Relaxed structures from a DFT study of an ordered alloy with Mg on 1 of 8 Ga sites in GaAs (F-43m); neutral Ga7MgAs8 cell of symmetry F-43m, in tension along [111]

They can include metastable forms, forms that only their symmetry keeps from distorting, and reference structures, such as a clean host or a free molecule. Many lattices were held, and may come from another functional.

The crystal with its guest (Ga7MgAs8), relaxed in r2SCAN with its tensile strain held at 1% and its other strains free:
{"group": "R3m", "cell": {"a": 8.049, "c": 19.967}, "sites": [["As", "3a", 0, 0, 0.1274], ["As", "3a", 0, 0, 0.6248], ["As", "9b", 0.1671, 0.3342, 0.4579], ["As", "9b", 0.17, 0.34, 0.9569], ["Ga", "3a", 0, 0, 0.5001], ["Ga", "9b", 0.0035, 0.5017, 0.9994], ["Ga", "9b", 0.1686, 0.3372, 0.8346], ["Mg", "3a", 0, 0, 0.0011]]}

The crystal with its guest (Ga7MgAs8), relaxed in r2SCAN with its tensile strain held at 2.5% and its other strains free:
{"group": "R3m", "cell": {"a": 8.021, "c": 20.264}, "sites": [["As", "3a", 0, 0, 0.3758], ["As", "3a", 0, 0, 0.8725], ["As", "9b", 0.001, 0.5005, 0.8758], ["As", "9b", 0.006, 0.503, 0.3771], ["Ga", "3a", 0, 0, 0.4999], ["Ga", "9b", 0.0039, 0.5019, 0.4983], ["Ga", "9b", 0.1683, 0.3366, 0.3336], ["Mg", "3a", 0, 0, 0.9973]]}

The crystal with its guest (Ga7MgAs8), relaxed in r2SCAN with its tensile strain held at 5% and its other strains free:
{"group": "R3m", "cell": {"a": 7.976, "c": 20.758}, "sites": [["As", "3a", 0, 0, 0.3768], ["As", "3a", 0, 0, 0.8723], ["As", "9b", 0.0013, 0.5006, 0.8765], ["As", "9b", 0.0044, 0.5022, 0.3781], ["Ga", "3a", 0, 0, 0.4998], ["Ga", "9b", 0.0035, 0.5018, 0.4976], ["Ga", "9b", 0.1683, 0.3366, 0.3334], ["Mg", "3a", 0, 0, 0.9947]]}

The crystal with its guest (Ga7MgAs8), relaxed in r2SCAN with its tensile strain held at 7.5% and its other strains free:
{"group": "R3m", "cell": {"a": 7.943, "c": 21.252}, "sites": [["As", "3a", 0, 0, 0.1287], ["As", "3a", 0, 0, 0.6225], ["As", "9b", 0.1674, 0.3348, 0.4563], ["As", "9b", 0.1679, 0.3359, 0.9547], ["Ga", "3a", 0, 0, 0.5], ["Ga", "9b", 0.0032, 0.5016, 0.9997], ["Ga", "9b", 0.168, 0.3359, 0.8363], ["Mg", "3a", 0, 0, 0.0078]]}

The crystal with its guest (Ga7MgAs8), relaxed in r2SCAN with its tensile strain held at 10% and its other strains free:
{"group": "R3m", "cell": {"a": 7.914, "c": 21.746}, "sites": [["As", "3a", 0, 0, 0.3779], ["As", "3a", 0, 0, 0.8704], ["As", "9b", 0.0001, 0.5001, 0.3791], ["As", "9b", 0.0017, 0.5008, 0.8771], ["Ga", "3a", 0, 0, 0.5003], ["Ga", "9b", 0.0014, 0.5007, 0.4966], ["Ga", "9b", 0.1683, 0.3367, 0.3344], ["Mg", "3a", 0, 0, 0.9901]]}

The crystal with its guest (Ga7MgAs8), relaxed in r2SCAN with its tensile strain held at 12.5% and its other strains free:
{"group": "R3m", "cell": {"a": 7.897, "c": 22.241}, "sites": [["As", "3a", 0, 0, 0.3781], ["As", "3a", 0, 0, 0.8693], ["As", "9b", 0.002, 0.501, 0.8769], ["As", "9b", 0.1678, 0.3357, 0.7126], ["Ga", "3a", 0, 0, 0.5008], ["Ga", "9b", 0.0002, 0.5001, 0.4963], ["Ga", "9b", 0.1685, 0.337, 0.3354], ["Mg", "3a", 0, 0, 0.9882]]}

The crystal with its guest (Ga7MgAs8), relaxed in r2SCAN with its tensile strain held at 17.5% and its other strains free:
{"group": "R3m", "cell": {"a": 7.881, "c": 23.229}, "sites": [["As", "3a", 0, 0, 0.3822], ["As", "3a", 0, 0, 0.8613], ["As", "9b", 0.001, 0.5005, 0.8704], ["As", "9b", 0.1784, 0.3567, 0.7122], ["Ga", "3a", 0, 0, 0.495], ["Ga", "9b", 0.1712, 0.3423, 0.8244], ["Ga", "9b", 0.1722, 0.3444, 0.3543], ["Mg", "3a", 0, 0, 0.9775]]}

The crystal with its guest (Ga7MgAs8), relaxed in r2SCAN with its tensile strain held at 16.25% and its other strains free:
{"group": "R3m", "cell": {"a": 7.878, "c": 22.982}, "sites": [["As", "3a", 0, 0, 0.3801], ["As", "3a", 0, 0, 0.8649], ["As", "9b", 0.0016, 0.5008, 0.8739], ["As", "9b", 0.1736, 0.3472, 0.7126], ["Ga", "3a", 0, 0, 0.4984], ["Ga", "9b", 0.169, 0.338, 0.8272], ["Ga", "9b", 0.1702, 0.3404, 0.3445], ["Mg", "3a", 0, 0, 0.982]]}

The crystal with its guest (Ga7MgAs8), relaxed in r2SCAN with its tensile strain held at 15.62% and its other strains free:
{"group": "R3m", "cell": {"a": 7.88, "c": 22.857}, "sites": [["As", "3a", 0, 0, 0.3789], ["As", "3a", 0, 0, 0.8668], ["As", "9b", 0.0025, 0.5012, 0.8752], ["As", "9b", 0.171, 0.3421, 0.7126], ["Ga", "3a", 0, 0, 0.5008], ["Ga", "9b", 0.1678, 0.3357, 0.8284], ["Ga", "9b", 0.1692, 0.3383, 0.3402], ["Mg", "3a", 0, 0, 0.9844]]}

The crystal with its guest (Ga7MgAs8), relaxed in r2SCAN with its tensile strain held at 15% and its other strains free:
{"group": "R3m", "cell": {"a": 7.883, "c": 22.735}, "sites": [["As", "3a", 0, 0, 0.1328], ["As", "3a", 0, 0, 0.621], ["As", "9b", 0.0075, 0.5038, 0.6208], ["As", "9b", 0.1678, 0.3357, 0.4577], ["Ga", "3a", 0, 0, 0.4993], ["Ga", "9b", 0.002, 0.501, 0.5047], ["Ga", "9b", 0.0047, 0.5024, 0.9941], ["Mg", "3a", 0, 0, 0.015]]}

The crystal with its guest (Ga7MgAs8), relaxed in r2SCAN with its tensile strain held at 14.37% and its other strains free:
{"group": "R3m", "cell": {"a": 7.886, "c": 22.61}, "sites": [["As", "3a", 0, 0, 0.1322], ["As", "3a", 0, 0, 0.6213], ["As", "9b", 0.0059, 0.503, 0.6208], ["As", "9b", 0.1678, 0.3356, 0.4572], ["Ga", "3a", 0, 0, 0.4991], ["Ga", "9b", 0.0013, 0.5006, 0.5044], ["Ga", "9b", 0.0043, 0.5022, 0.9954], ["Mg", "3a", 0, 0, 0.0141]]}

The crystal with its guest (Ga7MgAs8), relaxed in PBEsol with its tensile strain held at 1% and its other strains free:
{"group": "R3m", "cell": {"a": 8.037, "c": 19.939}, "sites": [["As", "3a", 0, 0, 0.1276], ["As", "3a", 0, 0, 0.6248], ["As", "9b", 0.1671, 0.3342, 0.4579], ["As", "9b", 0.1701, 0.3402, 0.9569], ["Ga", "3a", 0, 0, 0.5002], ["Ga", "9b", 0.0032, 0.5016, 0.9995], ["Ga", "9b", 0.1684, 0.3368, 0.8345], ["Mg", "3a", 0, 0, 0.0012]]}

The crystal with its guest (Ga7MgAs8), relaxed in PBEsol with its tensile strain held at 2.5% and its other strains free:
{"group": "R3m", "cell": {"a": 8.005, "c": 20.235}, "sites": [["As", "3a", 0, 0, 0.1278], ["As", "3a", 0, 0, 0.6241], ["As", "9b", 0.1672, 0.3343, 0.4574], ["As", "9b", 0.1696, 0.3393, 0.9561], ["Ga", "3a", 0, 0, 0.5003], ["Ga", "9b", 0.0031, 0.5016, 0.9998], ["Ga", "9b", 0.1683, 0.3367, 0.835], ["Mg", "3a", 0, 0, 0.003]]}

The crystal with its guest (Ga7MgAs8), relaxed in PBEsol with its tensile strain held at 5% and its other strains free:
{"group": "R3m", "cell": {"a": 7.956, "c": 20.728}, "sites": [["As", "3a", 0, 0, 0.1284], ["As", "3a", 0, 0, 0.6231], ["As", "9b", 0.1673, 0.3345, 0.4566], ["As", "9b", 0.1686, 0.3373, 0.9551], ["Ga", "3a", 0, 0, 0.5003], ["Ga", "9b", 0.0031, 0.5015, 0.9999], ["Ga", "9b", 0.168, 0.336, 0.8357], ["Mg", "3a", 0, 0, 0.0061]]}

The crystal with its guest (Ga7MgAs8), relaxed in PBEsol with its tensile strain held at 7.5% and its other strains free:
{"group": "R3m", "cell": {"a": 7.917, "c": 21.222}, "sites": [["As", "3a", 0, 0, 0.3777], ["As", "3a", 0, 0, 0.8707], ["As", "9b", 0.0014, 0.5007, 0.8773], ["As", "9b", 0.0015, 0.5008, 0.3789], ["Ga", "3a", 0, 0, 0.4998], ["Ga", "9b", 0.0016, 0.5008, 0.497], ["Ga", "9b", 0.1683, 0.3365, 0.3336], ["Mg", "3a", 0, 0, 0.9913]]}

The crystal with its guest (Ga7MgAs8), relaxed in PBEsol with its tensile strain held at 10% and its other strains free:
{"group": "R3m", "cell": {"a": 7.889, "c": 21.715}, "sites": [["As", "3a", 0, 0, 0.1306], ["As", "3a", 0, 0, 0.6218], ["As", "9b", 0.0014, 0.5007, 0.6207], ["As", "9b", 0.1674, 0.3349, 0.4557], ["Ga", "3a", 0, 0, 0.4999], ["Ga", "9b", 0.0035, 0.5018, 0.9991], ["Ga", "9b", 0.1668, 0.3335, 0.8367], ["Mg", "3a", 0, 0, 0.0112]]}

The crystal with its guest (Ga7MgAs8), relaxed in PBEsol with its tensile strain held at 12.5% and its other strains free:
{"group": "R3m", "cell": {"a": 7.862, "c": 22.209}, "sites": [["As", "3a", 0, 0, 0.3788], ["As", "3a", 0, 0, 0.8681], ["As", "9b", 0.0019, 0.501, 0.8777], ["As", "9b", 0.1691, 0.3383, 0.7129], ["Ga", "3a", 0, 0, 0.5005], ["Ga", "9b", 0.1674, 0.3348, 0.8294], ["Ga", "9b", 0.1687, 0.3373, 0.3355], ["Mg", "3a", 0, 0, 0.9862]]}

The crystal with its guest (Ga7MgAs8), relaxed in PBEsol with its tensile strain held at 17.5% and its other strains free:
{"group": "R3m", "cell": {"a": 7.84, "c": 23.196}, "sites": [["As", "3a", 0, 0, 0.3826], ["As", "3a", 0, 0, 0.8605], ["As", "9b", 0.001, 0.5005, 0.8724], ["As", "9b", 0.1798, 0.3596, 0.7128], ["Ga", "3a", 0, 0, 0.4958], ["Ga", "9b", 0.1716, 0.3432, 0.8251], ["Ga", "9b", 0.172, 0.3441, 0.3515], ["Mg", "3a", 0, 0, 0.9758]]}

The crystal with its guest (Ga7MgAs8), relaxed in PBEsol with its tensile strain held at 16.25% and its other strains free:
{"group": "R3m", "cell": {"a": 7.839, "c": 22.949}, "sites": [["As", "3a", 0, 0, 0.1357], ["As", "3a", 0, 0, 0.6196], ["As", "9b", 0.0153, 0.5076, 0.6204], ["As", "9b", 0.1677, 0.3354, 0.4576], ["Ga", "3a", 0, 0, 0.5003], ["Ga", "9b", 0.0055, 0.5028, 0.5057], ["Ga", "9b", 0.0065, 0.5033, 0.9913], ["Mg", "3a", 0, 0, 0.0193]]}

The crystal with its guest (Ga7MgAs8), relaxed in PBEsol with its tensile strain held at 15% and its other strains free:
{"group": "R3m", "cell": {"a": 7.843, "c": 22.702}, "sites": [["As", "3a", 0, 0, 0.134], ["As", "3a", 0, 0, 0.6203], ["As", "9b", 0.0106, 0.5053, 0.6204], ["As", "9b", 0.1677, 0.3354, 0.4564], ["Ga", "3a", 0, 0, 0.4995], ["Ga", "9b", 0.0039, 0.5019, 0.5048], ["Ga", "9b", 0.0052, 0.5026, 0.9948], ["Mg", "3a", 0, 0, 0.0171]]}

The crystal with its guest (Ga7MgAs8), relaxed in PBEsol with its tensile strain held at 15.93% and its other strains free:
{"group": "R3m", "cell": {"a": 7.841, "c": 22.886}, "sites": [["As", "3a", 0, 0, 0.1347], ["As", "3a", 0, 0, 0.62], ["As", "9b", 0.0125, 0.5063, 0.6204], ["As", "9b", 0.1679, 0.3358, 0.4571], ["Ga", "3a", 0, 0, 0.4995], ["Ga", "9b", 0.0043, 0.5022, 0.5053], ["Ga", "9b", 0.0055, 0.5027, 0.9931], ["Mg", "3a", 0, 0, 0.018]]}

The crystal with its guest (Ga7MgAs8), relaxed in PBEsol with its tensile strain held at 15.62% and its other strains free:
{"group": "R3m", "cell": {"a": 7.841, "c": 22.825}, "sites": [["As", "3a", 0, 0, 0.1345], ["As", "3a", 0, 0, 0.6202], ["As", "9b", 0.0121, 0.506, 0.6204], ["As", "9b", 0.1677, 0.3354, 0.4567], ["Ga", "3a", 0, 0, 0.4997], ["Ga", "9b", 0.0044, 0.5022, 0.505], ["Ga", "9b", 0.0056, 0.5028, 0.9938], ["Mg", "3a", 0, 0, 0.0178]]}

The crystal with its guest (Ga7MgAs8), relaxed in RPBE with its tensile strain held at 1% and its other strains free:
{"group": "R3m", "cell": {"a": 8.242, "c": 20.439}, "sites": [["As", "3a", 0, 0, 0.3751], ["As", "3a", 0, 0, 0.8727], ["As", "9b", 0.0008, 0.5004, 0.8754], ["As", "9b", 0.0058, 0.5029, 0.3763], ["Ga", "3a", 0, 0, 0.4999], ["Ga", "9b", 0.0042, 0.5021, 0.4987], ["Ga", "9b", 0.1687, 0.3374, 0.3341], ["Mg", "3a", 0, 0, 0.9989]]}

The crystal with its guest (Ga7MgAs8), relaxed in RPBE with its tensile strain held at 2.5% and its other strains free:
{"group": "R3m", "cell": {"a": 8.214, "c": 20.743}, "sites": [["As", "3a", 0, 0, 0.3757], ["As", "3a", 0, 0, 0.8727], ["As", "9b", 0.001, 0.5005, 0.8758], ["As", "9b", 0.0051, 0.5025, 0.3769], ["Ga", "3a", 0, 0, 0.4998], ["Ga", "9b", 0.0042, 0.5021, 0.4982], ["Ga", "9b", 0.1686, 0.3372, 0.3339], ["Mg", "3a", 0, 0, 0.9973]]}

The crystal with its guest (Ga7MgAs8), relaxed in RPBE with its tensile strain held at 5% and its other strains free:
{"group": "R3m", "cell": {"a": 8.173, "c": 21.249}, "sites": [["As", "3a", 0, 0, 0.3765], ["As", "3a", 0, 0, 0.8723], ["As", "9b", 0.0012, 0.5006, 0.8764], ["As", "9b", 0.0037, 0.5019, 0.3778], ["Ga", "3a", 0, 0, 0.4999], ["Ga", "9b", 0.0038, 0.5019, 0.4976], ["Ga", "9b", 0.1684, 0.3368, 0.3337], ["Mg", "3a", 0, 0, 0.9948]]}

The crystal with its guest (Ga7MgAs8), relaxed in RPBE with its tensile strain held at 7.5% and its other strains free:
{"group": "R3m", "cell": {"a": 8.138, "c": 21.754}, "sites": [["As", "3a", 0, 0, 0.1285], ["As", "3a", 0, 0, 0.6228], ["As", "9b", 0.1674, 0.3348, 0.4566], ["As", "9b", 0.1676, 0.3352, 0.9549], ["Ga", "3a", 0, 0, 0.4998], ["Ga", "9b", 0.0034, 0.5017, 0.9993], ["Ga", "9b", 0.1681, 0.3362, 0.8362], ["Mg", "3a", 0, 0, 0.0076]]}

The crystal with its guest (Ga7MgAs8), relaxed in RPBE with its tensile strain held at 10% and its other strains free:
{"group": "R3m", "cell": {"a": 8.115, "c": 22.26}, "sites": [["As", "3a", 0, 0, 0.3777], ["As", "3a", 0, 0, 0.8702], ["As", "9b", 0.0017, 0.5009, 0.8769], ["As", "9b", 0.167, 0.3341, 0.712], ["Ga", "3a", 0, 0, 0.5007], ["Ga", "9b", 0.0014, 0.5007, 0.4967], ["Ga", "9b", 0.1685, 0.3369, 0.3349], ["Mg", "3a", 0, 0, 0.99]]}

The crystal with its guest (Ga7MgAs8), relaxed in RPBE with its tensile strain held at 12.5% and its other strains free:
{"group": "R3m", "cell": {"a": 8.095, "c": 22.766}, "sites": [["As", "3a", 0, 0, 0.1309], ["As", "3a", 0, 0, 0.622], ["As", "9b", 0.0036, 0.5018, 0.6213], ["As", "9b", 0.1677, 0.3354, 0.4568], ["Ga", "3a", 0, 0, 0.4988], ["Ga", "9b", 0.004, 0.502, 0.9969], ["Ga", "9b", 0.1667, 0.3334, 0.8369], ["Mg", "3a", 0, 0, 0.0123]]}

The crystal with its guest (Ga7MgAs8), relaxed in RPBE with its tensile strain held at 15% and its other strains free:
{"group": "R3m", "cell": {"a": 8.081, "c": 23.272}, "sites": [["As", "3a", 0, 0, 0.1336], ["As", "3a", 0, 0, 0.6212], ["As", "9b", 0.0111, 0.5056, 0.6212], ["As", "9b", 0.1676, 0.3353, 0.4589], ["Ga", "3a", 0, 0, 0.5001], ["Ga", "9b", 0.0033, 0.5016, 0.5051], ["Ga", "9b", 0.0063, 0.5032, 0.991], ["Mg", "3a", 0, 0, 0.0162]]}

The crystal with its guest (Ga7MgAs8), relaxed in RPBE with its tensile strain held at 14.37% and its other strains free:
{"group": "R3m", "cell": {"a": 8.083, "c": 23.145}, "sites": [["As", "3a", 0, 0, 0.1326], ["As", "3a", 0, 0, 0.6215], ["As", "9b", 0.0083, 0.5042, 0.6212], ["As", "9b", 0.1677, 0.3354, 0.4581], ["Ga", "3a", 0, 0, 0.4994], ["Ga", "9b", 0.002, 0.501, 0.5045], ["Ga", "9b", 0.0053, 0.5027, 0.9933], ["Mg", "3a", 0, 0, 0.0149]]}

The crystal with its guest (Ga7MgAs8), relaxed in RPBE with its tensile strain held at 13.75% and its other strains free:
{"group": "R3m", "cell": {"a": 8.087, "c": 23.019}, "sites": [["As", "3a", 0, 0, 0.132], ["As", "3a", 0, 0, 0.6217], ["As", "9b", 0.0065, 0.5033, 0.6213], ["As", "9b", 0.1676, 0.3352, 0.4576], ["Ga", "3a", 0, 0, 0.4992], ["Ga", "9b", 0.0013, 0.5007, 0.504], ["Ga", "9b", 0.0048, 0.5024, 0.9948], ["Mg", "3a", 0, 0, 0.014]]}

The crystal with its guest (Ga7MgAs8), relaxed in RPBE with its tensile strain held at 13.34% and its other strains free:
{"group": "R3m", "cell": {"a": 8.089, "c": 22.936}, "sites": [["As", "3a", 0, 0, 0.3781], ["As", "3a", 0, 0, 0.8685], ["As", "9b", 0.0019, 0.501, 0.876], ["As", "9b", 0.1693, 0.3385, 0.7121], ["Ga", "3a", 0, 0, 0.501], ["Ga", "9b", 0.167, 0.3339, 0.8295], ["Ga", "9b", 0.1689, 0.3377, 0.3376], ["Mg", "3a", 0, 0, 0.9868]]}

The crystal with its guest (Ga7MgAs8), relaxed in RPBE with its tensile strain held at 12.92% and its other strains free:
{"group": "R3m", "cell": {"a": 8.092, "c": 22.851}, "sites": [["As", "3a", 0, 0, 0.378], ["As", "3a", 0, 0, 0.8688], ["As", "9b", 0.0021, 0.501, 0.8762], ["As", "9b", 0.1688, 0.3377, 0.7121], ["Ga", "3a", 0, 0, 0.5012], ["Ga", "9b", 0.1668, 0.3335, 0.8295], ["Ga", "9b", 0.1687, 0.3374, 0.337], ["Mg", "3a", 0, 0, 0.9873]]}
